Relaxed structures: amorphous Co65B26Hf9

A learned potential made each cell by melting and quenching, and DFT then relaxed it at 0 K.

A cell of the glass, with its volume free (B26Co64Hf9), relaxed in r2SCAN:
99
Lattice="10.0596 0 0 0 10.0596 0 0 0 10.0596" pbc="T T T"
Co 3.24 2.613 0.032
Hf 8.732 7.355 0.024
B 6.976 2.826 0.295
Co 9.946 0.423 0.53
B 1.457 1.868 0.719
B 8.649 2.065 0.811
Co 2.524 0.161 0.876
Co 1.495 4.137 0.875
Co 9.001 4.592 0.896
Hf 5.085 6.746 0.919
Co 5.021 9.456 0.87
Co 1 8.206 1.009
B 4.178 1.175 1.147
Co 2.462 6.382 1.069
Co 6.831 0.909 1.294
B 0.419 6.047 1.373
Co 3.829 4.521 1.521
Co 6.498 4.714 1.613
Co 5.264 2.705 1.684
B 9.262 9.008 1.824
Co 7.226 8.73 1.873
Co 0.121 2.576 2.025
B 1.139 0.788 2.211
Co 3.156 8.383 2.205
Co 7.742 2.945 2.258
Co 2.75 2.278 2.48
Co 9.266 7.115 2.557
Co 8.785 0.682 2.764
B 3.548 6.419 2.788
Co 4.889 0.723 3.022
Co 0.21 4.819 2.975
B 6.872 1.444 3.252
B 4.24 3.607 3.349
Co 1.514 6.853 3.273
Co 5.204 8.158 3.281
Co 0.653 9.15 3.266
Co 7.736 4.951 3.533
Co 5.238 5.532 3.469
B 8.671 8.838 3.603
B 1.242 3.298 3.688
Co 2.667 4.733 3.681
Co 7.334 7.231 3.933
Co 2.793 9.952 3.933
Co 5.979 3.131 3.958
Co 0.91 1.455 4.098
B 9.286 5.943 4.193
Co 6.965 9.738 4.2
Hf 8.682 2.719 4.625
B 5.914 1.32 4.777
Co 9.919 7.626 5.024
Co 9.304 0.097 5.121
Hf 3.508 7.088 5.137
B 1.44 8.847 5.156
Co 4.705 9.85 5.222
Hf 3.242 2.285 5.316
B 6.696 4.431 5.281
B 5.955 8.364 5.295
Co 4.581 4.518 5.582
Hf 0.927 4.916 5.666
Co 6.016 6.415 5.742
B 1.485 0.56 5.767
Co 8.337 5.597 5.889
Co 7.901 8.187 6.014
Co 5.959 2.606 6.282
B 1.464 7.699 6.527
Co 0.428 2.024 6.642
Co 2.808 9.337 6.555
Hf 6.96 0.399 6.849
B 3.133 4.596 6.903
Co 0.341 9.449 6.976
Co 5.059 8.352 7.148
Co 8.289 2.6 7.191
Co 4.474 0.845 7.339
Co 6.513 4.574 7.357
Co 9.696 7.098 7.446
Co 2.051 6.082 7.519
B 3.185 7.634 7.488
Co 7.306 6.82 7.727
Co 4.252 3.179 7.816
Co 4.697 6.035 7.84
Co 1.729 3.62 8.049
B 9.454 0.921 8.083
Hf 9.08 4.674 8.252
Co 8.331 9.09 8.341
Hf 2.057 0.902 8.424
B 6.693 2.831 8.472
Co 1.498 8.11 8.742
B 5.148 9.637 8.77
B 0.066 9.44 8.976
Co 7.913 1.385 9.224
Co 3.215 5.029 9.307
Co 6.256 8.041 9.258
Co 3.698 8.275 9.326
Co 5.382 1.479 9.442
Co 0.106 2.567 9.387
Co 0.85 5.896 9.468
Co 6.98 5.508 9.567
B 6.792 9.852 9.633
Co 5.316 3.991 9.669

A cell of the glass, with its volume free (B26Co66Hf9), relaxed in r2SCAN:
101
Lattice="10.1474 0 0 0 10.1474 0 0 0 10.1474" pbc="T T T"
Co 7.896 2.713 0.141
Co 5.761 3.522 0.109
Co 6.229 1.137 0.309
Co 3.826 1.358 0.34
Co 9.811 4.156 0.394
Co 4.238 5.251 0.514
Co 0.505 6.543 0.492
Co 6.975 8.951 0.49
B 8.251 0.515 0.656
Co 3.221 9.212 0.678
B 10.033 0.256 1.174
B 6.166 5.511 1.238
Co 7.751 6.855 1.222
B 0.924 3.005 1.436
Co 2.952 3.408 1.426
Co 5.065 7.457 1.541
Co 0.986 8.786 1.733
Co 1.623 1.108 1.795
Co 7.786 4.403 1.772
Co 2.689 7.045 1.757
B 9.425 5.728 1.893
B 9.564 7.535 1.859
Co 5.065 9.948 1.886
B 7.053 0.189 2.028
Co 1.245 4.947 2.219
Co 8.748 9.324 2.212
Co 9.214 1.954 2.284
Co 6.506 2.179 2.35
B 3.393 5.223 2.299
Co 5.186 4.143 2.399
B 0.153 0.232 3.004
Co 3.023 9.445 3.011
Co 6.53 8.476 3.059
Hf 3.852 1.831 3.257
Co 1.088 2.906 3.433
Co 6.575 5.896 3.37
B 2.509 6.102 3.546
Co 0.678 6.968 3.47
Co 8.437 7.187 3.513
Co 9.343 4.946 3.719
B 1.624 0.741 3.892
Co 7.553 3.487 3.945
Co 7.655 0.632 3.952
Co 3.132 4.219 3.95
B 5.149 3.943 4.318
Co 9.522 9.026 4.489
Co 5.194 9.91 4.546
B 9.5 3.14 4.578
Co 2.618 7.877 4.569
Co 9.985 1.229 4.776
B 2.959 0.132 4.89
Co 5.847 2.126 4.861
Hf 4.607 6.33 4.916
B 7.686 5.778 5.051
B 0.805 7.791 5.315
Co 2.059 2.045 5.486
B 4.067 1.245 5.613
Hf 1.369 5.177 5.583
Co 9.296 6.753 5.678
B 8.554 0.251 5.846
B 6.817 0.589 5.756
Co 6.407 4.419 5.761
Hf 7.077 8.317 5.795
Co 1.376 9.626 5.927
Co 8.014 2.245 6.063
Co 8.92 4.401 6.092
B 0.157 2.841 6.169
Co 3.975 8.994 6.276
Hf 4.013 3.538 6.41
Co 5.403 1.022 7.005
Co 3.101 6.589 7.021
Co 9.314 9.021 6.972
Co 0.831 7.472 7.249
Co 0.02 1.219 7.367
Co 7.385 5.837 7.358
Co 5.244 7.41 7.403
B 8.925 7.168 7.581
Co 1.377 3.434 7.698
Hf 2.841 1.027 7.781
B 0.866 9.573 7.847
Co 6.53 3.284 7.945
B 2.711 5.001 8.012
Co 5.072 5.237 8.127
Co 9.079 3.296 8.199
Co 2.571 8.611 8.237
Hf 7.736 0.662 8.255
Co 9.976 5.532 8.342
Co 7.355 8.08 8.417
B 1.721 6.528 8.734
B 5.189 1.834 8.796
Hf 5.073 9.394 9.023
Co 3.731 3.435 9.073
Co 3.626 6.981 9.455
Co 7.695 5.047 9.576
Hf 9.517 8.613 9.649
Co 1.421 0.022 9.727
Co 6.012 6.725 9.671
Co 1.718 2.436 9.77
Co 9.799 1.591 9.896
Co 1.893 4.814 9.853
B 1.842 7.937 10.081

A cell of the glass, with its volume free (B26Co64Hf9), relaxed in r2SCAN:
99
Lattice="10.0351 0 0 0 10.0351 0 0 0 10.0351" pbc="T T T"
Co 5.55 8.428 0.061
Co 5.703 0.948 0.468
B 3.681 1.636 0.502
Co 1.814 8.239 0.647
Hf 0.623 0.621 0.672
Co 9.354 8.355 0.669
Co 5.448 3.286 0.759
B 8.938 4.167 0.802
Co 3.913 6.892 0.867
Co 1.939 5.694 1
Co 3.658 9.518 1.295
Co 7.441 9.584 1.261
Co 0.804 3.366 1.544
Co 9.364 5.936 1.459
Co 7.132 7.142 1.523
Hf 7.907 2.139 1.628
Co 3.285 3.622 1.693
B 5.556 9.26 1.942
Co 5.03 5.271 2.036
B 4.46 1.314 2.051
Co 7.277 4.673 2.055
Co 2.45 1.558 2.333
B 2.817 7.812 2.358
B 8.768 7.98 2.515
B 1.013 5.114 2.632
B 6.13 0.68 2.714
Co 0.845 7.219 2.673
Co 1.612 9.5 2.849
Co 9.247 9.853 2.802
Co 4.797 7.658 3.01
Co 2.951 5.846 3.097
Co 5.538 2.628 3.157
Co 9.361 4.09 3.199
B 6.403 6.375 3.256
Co 0.066 1.85 3.385
B 3.97 4.054 3.539
Co 6.908 8.784 3.56
Co 4.194 0.057 3.699
B 7.357 3.413 3.748
Co 1.892 3.553 3.749
Co 8.383 6.497 3.716
Co 7.609 1.222 4.008
Co 5.715 4.798 4.37
Co 10.005 8.299 4.481
B 9.149 0.218 4.772
B 8.633 2.702 4.83
Hf 2.747 8.093 4.801
Co 3.917 2.553 5.021
Hf 0.782 5.593 4.971
Hf 1.687 1.046 5.075
Co 5.747 0.688 5.241
Co 8.204 4.727 5.181
Co 6.417 6.856 5.239
Co 3.376 5.083 5.255
Co 6.494 2.851 5.61
B 2.218 3.542 5.717
Co 5.131 8.563 5.755
Co 7.513 9.149 5.819
Co 0.224 3.118 6
Co 0.028 9.47 6.384
Co 3.708 0.445 6.505
Co 8.358 1.219 6.462
B 8.196 3.239 6.542
Hf 8.677 6.965 6.537
B 2.767 6.417 6.635
B 5.066 1.962 6.775
Co 6.588 5.006 6.818
Co 1.185 7.429 6.751
Co 4.541 3.89 6.866
Co 4.63 6.24 7.088
B 1.929 9.557 7.096
Co 2.458 2.433 7.317
Co 1.68 4.823 7.261
Co 3.502 8.317 7.485
Co 9.081 4.61 7.691
B 9.109 2.475 7.792
Co 6.53 7.432 7.935
Co 0.536 1.06 7.97
Hf 5.932 9.987 8.016
B 0.736 3.195 8.137
Co 8.535 9.08 8.1
B 0.389 6.293 8.172
B 7.437 5.519 8.422
Hf 6.79 3.041 8.614
Co 4.38 2.027 8.657
Co 0.735 8.688 8.665
Co 2.39 6.691 8.782
B 4.584 7.089 8.915
Co 2.808 0.213 8.975
Co 8.689 6.697 9.168
Hf 3.718 4.541 9.256
Co 8.153 0.828 9.364
Co 0.543 4.808 9.537
B 3.498 8.409 9.52
Co 2.025 2.575 9.714
Co 9.504 2.722 9.668
B 7.492 8.336 9.66
Co 6.062 5.81 9.818
B 0.556 6.847 9.941

A cell of the glass, with its volume free (B26Co66Hf9), relaxed in r2SCAN:
101
Lattice="10.0958 0 0 0 10.0958 0 0 0 10.0958" pbc="T T T"
Co 4.799 1.217 0.07
Co 4.121 3.692 0.406
B 3.228 9.792 0.729
Co 7.219 0.676 0.787
Co 2.15 5.802 0.77
Co 2.509 1.59 0.935
B 8.232 2.706 0.868
Co 9.161 9.161 0.927
Co 9.841 1.593 1.014
Co 8.67 6.436 1.046
Co 10.007 4.039 1.066
Co 4.746 6.221 1.072
Co 6.89 8.3 1.061
B 6.615 5.485 1.222
Co 6.346 3.084 1.489
Co 1.22 9.812 1.616
Co 3.101 8.062 1.775
B 5.16 7.91 1.926
Co 5.008 9.866 1.92
Co 0.719 7.372 1.999
Co 2.501 3.837 2.06
Co 4.272 2.194 2.394
B 8.615 7.805 2.396
B 9.4 0.416 2.515
B 6.12 1.348 2.535
Co 8.04 1.83 2.774
Co 0.754 5.25 2.826
Hf 8.145 4.408 2.858
Co 5.379 4.708 2.872
Co 6.758 6.733 2.93
Co 2.965 0.26 3.034
Co 3.282 6.014 3.04
Hf 0.782 2.356 3.325
B 1.905 8.642 3.399
Co 10 8.904 3.548
Hf 7.183 9.387 3.481
B 3.871 3.758 3.561
Co 4.77 8.086 3.838
Co 6.097 2.754 4.102
B 5.119 6.136 4.243
Co 4.933 0.462 4.325
Co 2.286 4.406 4.494
Co 1.484 6.978 4.515
Co 9.177 0.703 4.551
Hf 8.927 6.888 4.638
Co 3.278 2.215 4.651
Co 1.472 0.28 4.849
Co 8.521 2.894 4.917
Co 0.084 4.479 4.91
B 6.409 7.348 4.927
Co 6.81 5.256 5.126
B 3.331 6.172 5.072
Co 3.151 8.79 5.212
Co 4.684 4.218 5.427
Co 6.991 1.006 5.506
B 10.035 9.261 5.675
B 5.091 1.946 5.77
Co 5.697 9.01 6.067
Co 8.096 9.047 6.147
Co 1.479 2.617 6.207
B 0.773 5.957 6.246
Co 4.819 6.724 6.196
Co 3.347 0.71 6.385
B 9.611 3.169 6.599
Co 8.767 5.153 6.585
Co 2.719 4.947 6.689
Co 9.43 1.012 6.813
Co 2.347 7.299 6.807
Co 7.254 7.024 6.917
Co 10.055 7.618 6.906
Hf 7.128 3.011 6.993
B 0.761 4.366 7
Co 1.45 9.554 7.128
B 7.574 0.449 7.475
Co 5.435 0.854 7.512
Co 5.771 5.033 7.617
Co 3.922 8.745 7.641
Hf 4.015 2.969 7.722
B 1.848 1.454 7.775
B 5.54 7.597 7.941
B 0.279 2.279 7.97
B 7.626 5.223 8.224
Co 1.18 5.85 8.334
Co 9.502 4.034 8.546
Co 9.191 9.221 8.459
Co 6.717 9.047 8.626
Co 9.009 6.555 8.713
Hf 3.766 6.084 8.815
Co 3.113 0.409 8.876
B 6.731 0.961 8.957
Co 8.559 1.807 9.052
Co 0.687 0.679 9.272
Co 6.161 2.852 9.274
Co 6.589 6.62 9.376
Hf 1.689 3.516 9.454
Hf 1.441 8.18 9.507
B 8.135 8.002 9.631
B 5.711 4.785 9.829
Co 4.653 8.496 9.93
Co 7.782 4.441 10.068
B 0.205 5.7 10.051
